Relaxed point defects in In2PbO5 (Cmcm)

Each is one defect in a periodic cell, named by the atoms that it adds and removes. Nearby atoms may have rearranged, and its site needn't be the most stable one. Unless it was free, the lattice is the bulk crystal's, which may come from another functional.

One interstitial In atom (In21O50Pb10, charge +3), loosely relaxed in r2SCAN:
81
Lattice="0 0 -10.7625 0 10.8699 0 10.2216 5.4349 0" pbc="T T T"
In 1.972 7.007 -10.101
In 6.191 7 -10.101
In 10.188 6.951 -10.112
In 4.077 12.387 -10.09
In 8.195 12.387 -10.114
O 2.019 2.193 -9.952
O 6.139 13.062 -9.957
O 8.177 7.65 -9.949
O 10.206 13.082 -9.946
O 4.082 7.272 -9.597
O 4.067 10.303 -9.639
O 8.247 10.376 -9.578
O 10.054 15.81 -9.582
O 2.423 4.957 -9.426
O 5.731 4.952 -9.43
O 4.079 2.547 -8.078
Pb 1.958 3.305 -8.076
Pb 6.201 3.304 -8.079
In 4.08 5.62 -8.079
O 10.186 7.993 -8.077
O 2.005 8.08 -8.08
O 6.155 8.071 -8.077
Pb 4.081 8.949 -8.079
Pb 8.17 8.941 -8.076
O 8.193 13.425 -8.077
Pb 10.204 14.377 -8.08
O 2.426 4.955 -6.727
O 5.734 4.954 -6.731
O 4.078 7.268 -6.564
O 8.295 10.372 -6.573
O 10.125 15.812 -6.577
O 4.091 10.301 -6.516
O 2.018 2.193 -6.2
O 8.174 7.646 -6.205
O 6.136 13.061 -6.201
O 10.203 13.082 -6.212
In 1.968 7.005 -6.057
In 6.186 7.003 -6.053
In 4.075 12.385 -6.067
In 10.185 6.954 -6.042
In 8.192 12.385 -6.046
In 2.058 3.933 -4.701
In 6.101 3.929 -4.703
In 8.17 9.385 -4.671
In 10.21 14.82 -4.677
O 0.006 3.293 -4.564
O 4.079 3.282 -4.583
O 2.088 8.686 -4.576
O 6.072 8.684 -4.572
In 4.081 9.444 -4.558
O 8.151 14.163 -4.571
O 0.065 0.535 -4.162
O 1.91 5.946 -4.226
O 6.202 5.944 -4.224
O 4.061 11.447 -4.159
O 8.051 11.405 -4.166
Pb 0.026 2.02 -2.694
O 2.057 2.924 -2.697
Pb 1.997 7.386 -2.699
Pb 6.158 7.385 -2.696
O 4.076 8.221 -2.696
O 8.161 8.304 -2.694
Pb 4.077 12.933 -2.696
Pb 8.134 12.887 -2.699
O 10.219 13.744 -2.7
O 6.102 13.789 -2.698
O 0.142 0.535 -1.228
O 1.936 5.946 -1.169
O 6.251 5.944 -1.17
O 4.098 11.448 -1.234
O 8.099 11.405 -1.233
O 0.004 3.294 -0.823
O 4.078 3.285 -0.809
O 2.083 8.686 -0.819
O 6.069 8.682 -0.818
In 4.078 9.445 -0.833
O 8.15 14.161 -0.83
In 2.056 3.932 -0.69
In 6.101 3.931 -0.692
In 8.166 9.386 -0.717
In 10.205 14.822 -0.72

O in place of one Pb atom (In20O51Pb9, charge +2, atomic moments summing to 1.6 μB), loosely relaxed in r2SCAN:
80
Lattice="0 0 -10.7625 0 10.8699 0 10.2216 5.4349 0" pbc="T T T"
In 0.01 1.674 -10.07
In 2.113 6.913 -10.074
In 6.154 6.946 -10.073
O 0.021 7.561 -10.065
In 4.102 12.378 -10.064
In 8.157 12.359 -10.048
O 2.056 2.181 -9.941
O 4.112 7.629 -9.933
O 8.188 7.609 -9.917
O 6.141 13.064 -9.915
O 1.857 4.906 -9.587
O 5.966 4.927 -9.558
O 7.955 10.335 -9.583
O 3.876 10.357 -9.565
O 0.03 10.403 -9.223
O 0 2.643 -8.073
O 4.095 2.58 -8.075
Pb 2.081 3.479 -8.081
Pb 6.125 3.479 -8.062
O 2.082 7.849 -8.075
O 6.129 8.016 -8.071
Pb 4.109 8.919 -8.081
Pb 8.142 8.918 -8.065
O 0.013 9.683 -8.077
O 8.136 13.284 -8.075
O 0.03 10.407 -6.936
O 2.259 4.901 -6.565
O 6.344 4.925 -6.58
O 8.364 10.343 -6.561
O 4.258 10.363 -6.584
O 2.034 2.173 -6.227
O 4.068 7.623 -6.244
O 8.164 7.615 -6.208
O 6.108 13.069 -6.202
In 2.043 6.921 -6.093
In 6.115 6.944 -6.085
In 10.21 7.108 -6.078
In 4.069 12.385 -6.071
In 8.114 12.356 -6.079
O 10.194 13.006 -6.087
In 2.072 3.913 -4.661
In 6.144 3.923 -4.679
In 0.002 9.294 -4.672
In 4.1 9.361 -4.685
In 8.172 9.35 -4.663
O 2.039 8.681 -4.597
O 6.131 8.668 -4.552
O 8.191 14.119 -4.553
O 0.009 3.241 -4.517
O 4.097 3.242 -4.525
O 10.186 5.896 -4.315
O 1.793 5.94 -4.189
O 5.911 5.939 -4.19
O 3.919 11.374 -4.176
O 7.968 11.371 -4.165
O 2.03 2.779 -2.681
Pb 10.22 7.342 -2.694
Pb 2.057 7.392 -2.705
Pb 6.107 7.386 -2.697
O 8.187 8.218 -2.703
O 0.002 8.278 -2.692
O 4.064 8.292 -2.704
Pb 4.112 12.82 -2.686
Pb 8.165 12.831 -2.683
O 6.156 13.729 -2.681
O 2.253 5.931 -1.224
O 6.3 5.939 -1.207
O 4.305 11.37 -1.196
O 8.421 11.383 -1.191
O 0.034 0.464 -1.073
O 6.121 8.673 -0.853
O 10.207 8.677 -0.869
O 4.088 3.233 -0.835
O 2.03 8.674 -0.827
O 8.184 14.12 -0.787
In 2.047 3.909 -0.724
In 6.119 3.927 -0.698
In 0 9.298 -0.722
In 4.076 9.356 -0.704
In 8.148 9.352 -0.723

O in place of one Pb atom (In20O51Pb9, charge -2), loosely relaxed in r2SCAN:
80
Lattice="0 0 -10.7625 0 10.8699 0 10.2216 5.4349 0" pbc="T T T"
O 10.211 12.914 -10.318
In 6.11 6.919 -10.065
In 4.097 12.36 -10.07
In 0.003 1.568 -10.039
In 1.983 6.979 -10.027
O 4.095 7.596 -10.009
In 8.222 12.393 -10.036
O 6.115 13.027 -10.027
O 2.06 2.176 -9.929
O 8.166 7.573 -9.924
O 2.012 4.911 -9.568
O 8.235 10.322 -9.574
O 6.097 4.892 -9.545
O 4.204 10.335 -9.548
O 0.266 10.456 -9.26
O 4.114 2.559 -8.074
Pb 6.202 3.383 -8.073
Pb 2.079 3.462 -8.073
O 2.127 7.875 -8.075
O 6.102 7.99 -8.074
O 10.217 8.066 -8.073
Pb 4.003 8.84 -8.073
Pb 8.133 8.881 -8.073
O 8.048 13.24 -8.072
O 9.713 15.547 -8.069
O 0.28 10.454 -6.879
O 2.003 4.909 -6.579
O 6.075 4.892 -6.603
O 4.207 10.336 -6.6
O 8.239 10.322 -6.573
O 2.061 2.176 -6.218
O 8.167 7.57 -6.226
In 0.005 1.568 -6.107
In 6.111 6.92 -6.084
In 1.984 6.979 -6.125
O 4.095 7.597 -6.14
In 4.097 12.36 -6.077
In 8.222 12.392 -6.112
O 6.115 13.027 -6.121
O 10.212 12.907 -5.823
In 0.009 9.279 -4.786
In 2.042 3.942 -4.677
In 6.111 3.897 -4.694
In 4.116 9.337 -4.697
In 8.185 9.364 -4.673
O 0.001 3.235 -4.539
O 4.06 3.258 -4.526
O 6.166 8.685 -4.534
O 2.075 8.755 -4.528
O 8.154 14.196 -4.529
O 10.216 5.885 -4.273
O 6.168 5.931 -4.179
O 2.176 5.961 -4.175
O 4.004 11.368 -4.175
O 8.029 11.386 -4.168
Pb 0.008 1.878 -2.691
O 2.01 2.806 -2.692
Pb 2.039 7.438 -2.695
Pb 6.131 7.395 -2.694
O 8.214 8.223 -2.692
O 0.004 8.284 -2.693
O 4.118 8.288 -2.693
Pb 4.086 12.835 -2.693
Pb 8.191 12.874 -2.694
O 6.109 13.708 -2.693
O 6.151 5.931 -1.208
O 2.162 5.96 -1.214
O 4.006 11.368 -1.21
O 8.041 11.387 -1.218
O 0 0.448 -1.109
O 4.061 3.258 -0.856
O 6.166 8.685 -0.853
O 2.075 8.752 -0.858
O 8.154 14.195 -0.861
O 0.001 3.234 -0.845
In 2.042 3.942 -0.707
In 6.113 3.897 -0.69
In 4.116 9.336 -0.688
In 8.185 9.365 -0.712
In 0.008 9.278 -0.601

O in place of one Pb atom (In20O51Pb9, charge +1, atomic moments summing to 2.5 μB), loosely relaxed in r2SCAN:
80
Lattice="0 0 -10.7625 0 10.8699 0 10.2216 5.4349 0" pbc="T T T"
In 0.006 1.657 -10.059
In 6.153 6.928 -10.072
O 0.011 7.491 -10.106
In 4.094 12.364 -10.076
In 2.141 6.931 -10.041
O 4.151 7.625 -10.029
In 8.117 12.37 -10
O 6.103 13.057 -10.014
O 2.055 2.16 -9.928
O 8.18 7.594 -9.913
O 1.958 4.898 -9.585
O 4 10.344 -9.564
O 8.026 10.326 -9.575
O 6.042 4.908 -9.549
O 10.2 15.825 -9.221
O 0 2.645 -8.073
O 4.115 2.559 -8.077
Pb 6.166 3.437 -8.065
Pb 2.099 3.465 -8.082
O 2.147 7.862 -8.093
O 6.106 7.995 -8.069
Pb 4.055 8.872 -8.082
Pb 8.123 8.9 -8.066
O 8.072 13.292 -8.054
O 10.213 15.11 -8.075
O 0.032 10.388 -6.928
O 2.196 4.893 -6.573
O 6.224 4.909 -6.582
O 4.18 10.343 -6.597
O 8.264 10.33 -6.562
O 2.041 2.161 -6.233
In 2.103 6.937 -6.151
O 8.167 7.592 -6.22
In 6.127 6.929 -6.072
In 10.216 7.09 -6.088
O 4.118 7.621 -6.134
In 4.068 12.363 -6.075
In 8.08 12.363 -6.106
O 6.071 13.059 -6.12
O 10.21 12.923 -6.04
In 2.044 3.937 -4.667
In 6.123 3.919 -4.68
In 0 9.297 -4.667
In 4.109 9.357 -4.69
In 8.185 9.361 -4.659
O 2.033 8.716 -4.589
O 8.192 14.143 -4.565
O 0.007 3.247 -4.541
O 4.06 3.28 -4.491
O 6.162 8.699 -4.513
O 10.203 5.904 -4.312
O 6.047 5.941 -4.172
O 1.828 5.978 -4.216
O 3.979 11.379 -4.179
O 8.09 11.395 -4.17
Pb 0.001 1.906 -2.693
O 1.999 2.789 -2.686
Pb 2.055 7.418 -2.708
Pb 6.128 7.402 -2.691
O 8.222 8.22 -2.699
O 0 8.29 -2.692
O 4.071 8.288 -2.702
Pb 4.093 12.838 -2.694
Pb 8.167 12.853 -2.678
O 6.151 13.725 -2.683
O 6.246 5.943 -1.205
O 2.128 5.961 -1.215
O 4.172 11.377 -1.213
O 8.381 11.412 -1.172
O 0.022 0.47 -1.072
O 4.061 3.265 -0.871
O 6.161 8.712 -0.894
O 2.031 8.708 -0.819
O 10.215 8.683 -0.844
O 8.191 14.149 -0.796
In 2.037 3.928 -0.725
In 6.114 3.922 -0.693
In 0.002 9.298 -0.718
In 4.1 9.354 -0.704
In 8.178 9.371 -0.719

O in place of one Pb atom (In20O51Pb9, charge -1, atomic moments summing to 0.9 μB), loosely relaxed in r2SCAN:
80
Lattice="0 0 -10.7625 0 10.8699 0 10.2216 5.4349 0" pbc="T T T"
O 10.217 12.993 -10.257
In 0.01 1.64 -10.084
In 6.111 6.917 -10.068
In 4.113 12.352 -10.069
In 1.982 6.981 -10.019
O 4.097 7.596 -10.017
In 8.237 12.402 -10.022
O 6.13 13.028 -10.012
O 2.06 2.155 -9.929
O 8.176 7.568 -9.924
O 1.992 4.904 -9.568
O 8.239 10.326 -9.57
O 6.119 4.893 -9.545
O 4.15 10.33 -9.546
O 0.146 10.441 -9.203
O 0.004 2.591 -8.073
O 4.115 2.557 -8.073
Pb 6.204 3.388 -8.073
Pb 2.089 3.457 -8.074
O 2.134 7.873 -8.074
O 6.11 7.989 -8.074
Pb 4.014 8.832 -8.075
Pb 8.137 8.881 -8.074
O 8.09 13.295 -8.073
O 9.629 15.653 -8.072
O 0.153 10.441 -6.945
O 1.988 4.903 -6.578
O 6.106 4.892 -6.602
O 4.155 10.329 -6.601
O 8.242 10.325 -6.577
O 2.06 2.155 -6.218
O 8.177 7.566 -6.225
In 0.011 1.639 -6.063
In 6.112 6.917 -6.081
In 1.982 6.98 -6.132
O 4.097 7.597 -6.132
In 4.112 12.352 -6.079
In 8.238 12.402 -6.126
O 6.13 13.027 -6.135
O 10.218 12.992 -5.889
In 2.057 3.944 -4.674
In 6.107 3.896 -4.695
In 4.12 9.331 -4.695
In 8.177 9.37 -4.671
In 10.22 14.674 -4.663
O 0.005 3.239 -4.534
O 4.058 3.249 -4.536
O 6.174 8.681 -4.534
O 2.077 8.755 -4.502
O 8.144 14.189 -4.496
O 0.016 0.437 -4.292
O 6.158 5.928 -4.18
O 2.139 5.961 -4.188
O 4.06 11.362 -4.179
O 8.083 11.388 -4.186
Pb 0.01 1.883 -2.692
O 2.01 2.788 -2.693
Pb 2.083 7.417 -2.693
Pb 6.139 7.387 -2.692
O 0.001 8.228 -2.693
O 8.225 8.208 -2.692
O 4.133 8.275 -2.693
Pb 4.087 12.821 -2.692
Pb 8.142 12.845 -2.693
O 6.091 13.703 -2.693
O 6.144 5.926 -1.207
O 2.134 5.96 -1.2
O 4.065 11.361 -1.207
O 8.084 11.388 -1.2
O 0.016 0.437 -1.092
O 0.006 3.239 -0.851
O 6.174 8.68 -0.851
O 2.077 8.754 -0.883
O 8.145 14.189 -0.891
O 4.059 3.249 -0.847
In 2.058 3.944 -0.709
In 6.108 3.896 -0.689
In 4.121 9.33 -0.688
In 8.177 9.371 -0.713
In 10.22 14.674 -0.721

O in place of one In atom (In19O51Pb10, charge +1, atomic moments summing to 1.7 μB), loosely relaxed in r2SCAN:
80
Lattice="0 0 -10.7625 0 10.8699 0 10.2216 5.4349 0" pbc="T T T"
O 9.474 6.668 -10.547
O 8.33 7.363 -10.333
In 6.016 6.887 -10.108
In 4.14 12.35 -10.058
O 2.08 2.198 -10.021
In 2.017 6.912 -10.024
In 8.174 12.333 -10.01
O 4.038 7.599 -9.905
O 10.206 12.947 -9.927
O 6.157 13.03 -9.896
O 2.106 4.845 -9.582
O 6.282 4.906 -9.568
O 8.249 10.219 -9.623
O 4.252 10.332 -9.559
O 0.284 10.282 -9.519
O 6.28 7.966 -8.215
O 4.056 2.577 -8.098
Pb 6.135 3.452 -8.064
Pb 4.108 8.885 -8.074
Pb 1.985 3.442 -8.043
O 2.054 7.996 -8.045
Pb 0.024 8.921 -8.002
Pb 8.252 8.93 -8
O 8.197 13.457 -8.049
O 10.204 8.119 -7.901
O 2.026 4.948 -6.587
O 6.052 4.926 -6.598
O 4.009 10.359 -6.599
O 8.021 10.424 -6.577
O 10.149 15.837 -6.474
O 4.147 7.613 -6.273
O 2.065 2.181 -6.178
O 0.02 7.649 -6.181
O 8.167 7.648 -6.162
O 6.135 13.062 -6.214
In 6.169 6.945 -6.091
In 2.077 6.967 -6.066
In 4.1 12.389 -6.081
In 0.006 1.551 -6.025
In 8.192 12.433 -6.041
In 6.121 3.935 -4.688
In 2.074 3.955 -4.696
In 4.096 9.381 -4.691
In 8.127 9.411 -4.692
O 6.099 8.694 -4.57
O 10.214 8.756 -4.576
In 0.005 9.386 -4.627
O 4.103 3.267 -4.546
O 2.06 8.716 -4.541
O 8.174 14.162 -4.525
O 2.168 5.984 -4.16
O 6.252 5.952 -4.193
O 4.199 11.396 -4.184
O 8.287 11.424 -4.141
O 0.064 0.558 -4.004
O 2.093 2.858 -2.715
Pb 6.103 7.391 -2.705
Pb 2.057 7.451 -2.672
Pb 10.2 7.578 -2.712
O 4.107 8.324 -2.668
O 8.099 8.326 -2.749
Pb 4.108 12.84 -2.689
Pb 8.179 12.899 -2.665
O 6.126 13.75 -2.668
O 0.007 8.365 -2.64
O 5.886 5.913 -1.236
O 2.029 5.987 -1.186
O 4.044 11.373 -1.203
O 7.965 11.442 -1.18
O 10.207 8.933 -1.117
O 9.452 6.025 -1.028
O 4.078 3.232 -0.777
In 2.037 3.951 -0.766
O 6.167 8.623 -0.757
O 2.052 8.726 -0.827
In 8.159 9.425 -0.833
O 8.188 14.139 -0.801
In 6.14 3.905 -0.688
In 4.112 9.351 -0.69
In 0.004 9.286 -0.567

O in place of one In atom (In19O51Pb10, charge -1), loosely relaxed in r2SCAN:
80
Lattice="0 0 -10.7625 0 10.8699 0 10.2216 5.4349 0" pbc="T T T"
In 6.077 6.896 -10.061
In 2.018 6.991 -10.087
In 4.093 12.419 -10.069
In 8.192 12.377 -10.065
O 10.192 13.287 -9.962
O 2.153 2.323 -9.903
O 9.482 6.48 -9.946
O 4.069 7.626 -9.926
O 6.167 13.043 -9.944
O 9.283 5.081 -9.734
O 8.269 7.239 -9.719
O 5.848 4.888 -9.561
O 8.121 10.266 -9.602
O 3.93 10.38 -9.559
O 1.696 5.023 -9.548
Pb 6.122 3.448 -8.061
Pb 2.007 3.469 -8.114
O 6.169 8.025 -8.146
O 2.009 8.076 -8.084
Pb 4.095 8.912 -8.082
O 8.176 13.422 -8.08
Pb 10.168 14.408 -8.07
O 4.135 2.571 -8.027
Pb 8.241 8.893 -8.021
O 0.004 2.837 -7.752
O 2.257 4.925 -6.614
O 6.342 4.934 -6.599
O 0.197 10.424 -6.632
O 4.255 10.365 -6.587
O 8.205 10.389 -6.556
O 4.085 7.615 -6.262
O 2.071 2.177 -6.164
O 8.118 7.626 -6.162
O 6.154 13.06 -6.182
O 10.212 13.097 -6.212
In 2.024 6.949 -6.114
In 6.113 6.951 -6.082
In 4.091 12.402 -6.066
In 10.216 7.025 -6.032
In 8.177 12.397 -6.037
In 2.067 3.914 -4.698
In 6.152 3.929 -4.688
In 8.19 9.342 -4.666
In 0.039 9.388 -4.679
In 4.109 9.372 -4.685
O 4.122 3.267 -4.558
O 2.08 8.696 -4.558
O 8.202 14.145 -4.559
O 0.009 3.262 -4.496
O 6.115 8.695 -4.546
O 5.913 5.946 -4.181
O 1.918 5.958 -4.211
O 9.93 5.958 -4.223
O 3.978 11.387 -4.166
O 8.055 11.373 -4.134
O 2.085 2.873 -2.712
Pb 2.058 7.393 -2.69
Pb 6.13 7.398 -2.689
O 8.13 8.238 -2.708
O 0.017 8.259 -2.728
Pb 4.071 12.859 -2.679
Pb 8.177 12.872 -2.697
O 6.139 13.725 -2.707
Pb 0.057 1.918 -2.627
O 4.112 8.305 -2.649
O 0.753 11.175 -1.563
O 2.215 5.932 -1.208
O 6.306 5.931 -1.203
O 4.359 11.388 -1.196
O 8.321 11.419 -1.184
O 10.183 8.812 -1.053
O 4.088 3.276 -0.863
O 8.175 14.157 -0.895
O 2.036 8.673 -0.814
In 8.211 9.377 -0.784
In 10.202 14.906 -0.811
In 6.114 3.903 -0.707
O 6.188 8.644 -0.722
In 4.085 9.38 -0.688
In 1.97 3.895 -0.642

O in place of one In atom (In19O51Pb10, charge +2, atomic moments summing to 0.8 μB), loosely relaxed in r2SCAN:
80
Lattice="0 0 -10.7625 0 10.8699 0 10.2216 5.4349 0" pbc="T T T"
O 9.567 6.6 -10.503
O 8.438 7.229 -10.231
In 5.981 6.894 -10.103
In 4.142 12.362 -10.057
O 2.079 2.214 -10.045
In 2.007 6.936 -10.025
In 8.165 12.342 -9.998
O 4.018 7.621 -9.901
O 10.2 13.048 -9.892
O 6.158 13.051 -9.894
O 2.033 4.879 -9.58
O 6.334 4.923 -9.564
O 8.288 10.21 -9.636
O 4.213 10.342 -9.558
O 0.599 10.234 -9.548
O 6.296 7.975 -8.236
O 4.041 2.593 -8.107
Pb 1.974 3.449 -8.058
Pb 6.106 3.461 -8.066
Pb 4.12 8.901 -8.067
O 2.036 8.001 -8.033
Pb 0.008 8.822 -7.957
Pb 8.269 8.933 -8
O 8.196 13.438 -8.043
O 10.206 8.074 -7.94
O 2.02 4.944 -6.59
O 6.061 4.933 -6.601
O 4.044 10.369 -6.596
O 8.032 10.419 -6.576
O 10.121 15.803 -6.523
O 4.152 7.614 -6.293
O 2.05 2.176 -6.187
O 8.175 7.641 -6.168
O 6.116 13.073 -6.222
In 2.092 6.96 -6.056
In 6.173 6.954 -6.098
O 0.004 7.603 -6.123
In 4.081 12.4 -6.083
In 0.009 1.533 -6.037
In 8.15 12.418 -6.013
In 2.064 3.949 -4.703
In 6.099 3.943 -4.686
In 4.101 9.393 -4.69
In 8.123 9.395 -4.697
O 6.094 8.692 -4.57
O 10.207 8.755 -4.586
In 10.22 14.802 -4.637
O 4.089 3.272 -4.546
O 2.068 8.715 -4.548
O 8.151 14.161 -4.525
O 2.207 5.975 -4.158
O 6.241 5.958 -4.197
O 4.136 11.409 -4.183
O 8.19 11.408 -4.118
O 0.051 0.544 -4.025
O 2.075 2.865 -2.707
Pb 6.1 7.393 -2.708
Pb 2.069 7.451 -2.69
Pb 10.199 7.582 -2.734
O 4.113 8.337 -2.652
O 8.096 8.308 -2.748
Pb 4.086 12.857 -2.686
Pb 8.143 12.914 -2.671
O 6.102 13.77 -2.652
O 10.218 13.783 -2.668
O 5.857 5.922 -1.229
O 1.968 6.013 -1.186
O 4.12 11.386 -1.203
O 7.986 11.477 -1.161
O 10.179 8.917 -1.114
O 9.543 6.004 -1.029
In 8.154 9.453 -0.861
In 2 3.971 -0.76
O 2.046 8.751 -0.836
O 8.186 14.172 -0.802
O 4.048 3.252 -0.747
In 6.119 3.915 -0.681
O 6.197 8.613 -0.73
In 4.117 9.362 -0.689
In 10.22 14.713 -0.672

Pb in place of one O atom (In20O49Pb11, charge +2), relaxed in r2SCAN:
80
Lattice="0 0 -10.7625 0 10.8699 0 10.2216 5.4349 0" pbc="T T T"
In 10.19 6.818 -10.227
In 1.964 6.981 -10.154
In 6.156 6.913 -10.094
In 8.141 12.325 -10.119
In 3.942 12.431 -9.984
O 10.168 13.023 -9.968
O 1.868 2.196 -9.86
O 4.055 7.561 -9.914
O 6.1 12.966 -9.946
O 8.249 7.527 -9.768
O 0.117 10.292 -9.579
O 8.331 10.297 -9.588
O 2.035 4.941 -9.51
O 6.062 4.863 -9.506
O 4.187 10.37 -9.545
O 4.099 2.753 -8.072
Pb 1.025 3.595 -8.082
Pb 3.892 5.253 -8.069
O 1.999 7.96 -8.07
O 6.06 7.98 -8.072
Pb 4.005 8.905 -8.075
Pb 7.982 8.914 -8.079
O 8.217 13.309 -8.075
Pb 6.241 14.12 -8.071
Pb 10.206 14.284 -8.072
O 2.042 4.942 -6.643
O 5.99 4.858 -6.628
O 8.199 10.317 -6.572
O 3.913 10.363 -6.592
O 9.989 15.724 -6.568
O 8.263 7.552 -6.36
O 1.879 2.194 -6.31
O 4.071 7.55 -6.236
In 3.955 12.435 -6.155
O 6.108 12.963 -6.2
O 10.186 13.023 -6.178
In 6.175 6.911 -6.058
In 1.982 6.979 -5.988
In 8.156 12.341 -6.02
In 10.218 6.812 -5.932
In 1.995 3.891 -4.714
In 6.061 3.863 -4.69
In 8.156 9.331 -4.662
In 4.086 9.364 -4.696
O 4.012 3.234 -4.61
O 6.135 8.634 -4.627
In 10.166 14.709 -4.648
O 10.172 8.631 -4.545
O 2.036 8.67 -4.529
O 8.111 14.085 -4.531
O 2.034 5.903 -4.162
O 6.249 5.896 -4.193
O 4.115 11.394 -4.224
O 0.16 0.41 -4.1
O 8.197 11.338 -4.149
O 2.005 2.84 -2.69
Pb 2.048 7.386 -2.69
Pb 6.11 7.352 -2.695
Pb 10.201 7.38 -2.696
O 8.133 8.241 -2.704
O 4.118 8.287 -2.692
Pb 4.024 12.8 -2.686
Pb 8.106 12.826 -2.688
O 10.187 13.646 -2.688
O 6.044 13.7 -2.687
O 9.938 5.855 -1.286
O 1.971 5.907 -1.219
O 6.077 5.898 -1.192
O 8.019 11.335 -1.233
O 3.849 11.386 -1.156
O 10.177 8.635 -0.851
O 2.042 8.677 -0.857
O 4.023 3.229 -0.768
O 6.151 8.63 -0.766
O 8.12 14.08 -0.833
In 2.004 3.893 -0.674
In 6.073 3.863 -0.683
In 8.167 9.331 -0.742
In 4.103 9.367 -0.686
In 10.179 14.716 -0.734

Pb in place of one O atom (In20O49Pb11, charge +4), relaxed in r2SCAN:
80
Lattice="0 0 -10.7625 0 10.8699 0 10.2216 5.4349 0" pbc="T T T"
In 6.071 6.938 -10.085
In 10.182 7.012 -10.082
In 4.05 12.397 -10.085
In 8.143 12.426 -10.061
O 2.019 2.201 -9.994
O 0.03 7.672 -9.951
O 3.981 7.673 -9.989
O 8.139 7.653 -9.978
In 2.002 6.888 -9.922
O 6.096 13.074 -9.93
O 6.345 4.944 -9.553
O 4.246 10.394 -9.634
O 2.374 4.909 -9.527
O 0.035 10.421 -9.537
O 8.358 10.423 -9.549
O 4.053 2.54 -8.077
Pb 2.062 3.43 -8.093
Pb 6.089 3.468 -8.091
O 6.08 8.004 -8.126
O 2.027 8.08 -8.052
O 10.215 8.06 -8.142
Pb 4.089 8.935 -8.12
Pb 8.114 8.917 -8.13
O 8.183 13.498 -8.068
Pb 10.198 14.382 -8.047
O 1.762 4.856 -6.598
O 5.856 4.915 -6.609
O 7.921 10.325 -6.614
O 4.049 10.354 -6.602
In 10.196 6.987 -6.294
O 0.024 7.553 -6.288
O 8.169 7.601 -6.305
O 10.189 15.813 -6.35
O 2.024 2.133 -6.198
In 2.086 6.861 -6.165
O 4.072 7.6 -6.234
O 6.112 13.045 -6.219
In 6.135 6.919 -6.134
In 8.134 12.329 -6.141
In 4.085 12.367 -6.096
In 4.156 9.281 -4.783
In 10.174 14.474 -4.756
In 2.019 3.872 -4.718
In 6.144 3.938 -4.738
In 8.126 9.331 -4.746
O 4.082 3.244 -4.563
O 10.175 8.404 -4.578
O 6.137 8.634 -4.575
O 8.145 14.045 -4.607
O 2.047 8.783 -4.452
O 2.139 5.923 -4.233
O 6.448 5.941 -4.218
O 8.44 11.331 -4.226
O 3.947 11.345 -4.12
Pb 1.967 10.759 -2.792
O 2.019 2.931 -2.681
Pb 2.065 7.325 -2.705
Pb 6.107 7.354 -2.715
O 4.085 8.257 -2.727
O 8.12 8.404 -2.675
Pb 8.178 12.774 -2.72
Pb 4.224 12.982 -2.715
O 10.195 13.667 -2.723
O 6.197 13.78 -2.724
Pb 10.125 7.737 -2.547
O 3.689 11.372 -1.364
O 10.198 6.014 -1.328
O 5.884 5.932 -1.215
O 2.007 9.066 -1.197
O 7.82 11.42 -1.195
O 1.881 6.034 -1.112
O 4.129 3.228 -0.848
O 6.111 8.65 -0.847
O 8.185 14.114 -0.84
In 6.181 3.943 -0.674
In 2.112 3.977 -0.672
O 10.205 8.85 -0.747
In 4.133 9.331 -0.696
In 8.081 9.432 -0.65
In 10.15 14.767 -0.631

Pb in place of one O atom (In20O49Pb11, charge +6), relaxed in r2SCAN:
80
Lattice="0 0 -10.7625 0 10.8699 0 10.2216 5.4349 0" pbc="T T T"
O 2.03 2.15 -9.961
In 6.088 6.925 -10.036
In 4.087 12.402 -10.037
In 8.181 12.386 -10.044
O 6.129 13.054 -9.963
In 2.012 6.88 -9.906
In 10.171 7.042 -9.91
O 4.001 7.629 -9.93
O 8.125 7.643 -9.917
O 0.042 7.685 -9.947
O 10.179 15.869 -9.738
O 4.102 10.39 -9.59
O 1.839 4.881 -9.528
O 6.287 4.925 -9.538
O 7.897 10.392 -9.53
O 4.078 2.567 -8.092
Pb 2.072 3.41 -8.086
Pb 6.125 3.46 -8.078
O 6.045 8.007 -8.063
O 10.198 8.125 -8.083
O 2.008 8.152 -8.08
Pb 8.068 8.948 -8.065
Pb 4.083 8.958 -8.064
O 8.215 13.493 -8.073
Pb 10.178 14.44 -8.089
O 2.214 4.859 -6.62
O 5.96 4.912 -6.597
O 4.24 10.411 -6.557
O 8.433 10.357 -6.58
O 10.166 15.849 -6.419
In 2.013 6.854 -6.27
In 10.167 7.028 -6.267
O 8.124 7.615 -6.262
O 2.02 2.139 -6.203
O 0.041 7.637 -6.233
O 3.98 7.653 -6.185
O 6.125 13.041 -6.238
In 6.084 6.914 -6.103
In 4.078 12.418 -6.126
In 8.152 12.355 -6.111
In 4.173 9.31 -4.778
In 2.064 3.911 -4.744
In 6.171 3.931 -4.731
In 8.118 9.349 -4.739
In 10.14 14.591 -4.71
O 4.105 3.23 -4.572
O 10.203 8.519 -4.632
O 6.126 8.638 -4.561
O 8.159 14.062 -4.555
O 1.922 5.993 -4.306
O 2.002 9.144 -4.257
O 6.302 5.94 -4.197
O 7.922 11.351 -4.208
O 3.717 11.381 -4.048
O 2.016 2.927 -2.69
Pb 2.058 7.271 -2.704
Pb 6.089 7.361 -2.7
Pb 10.134 7.722 -2.669
O 0.012 8.116 -2.714
O 4.032 8.288 -2.724
O 8.137 8.378 -2.689
Pb 2.23 10.618 -2.684
Pb 8.164 12.738 -2.69
Pb 4.192 13.075 -2.68
O 6.179 13.766 -2.684
O 0.176 0.183 -2.504
O 3.751 11.369 -1.337
O 5.994 5.953 -1.18
O 8.404 11.357 -1.156
O 2.098 6.011 -1.092
O 2.019 9.095 -1.143
O 6.112 8.663 -0.873
O 8.162 14.091 -0.879
O 4.091 3.249 -0.79
In 6.175 3.947 -0.659
O 10.192 8.57 -0.733
In 10.136 14.664 -0.723
In 2.046 3.935 -0.643
In 4.154 9.275 -0.597
In 8.088 9.377 -0.628
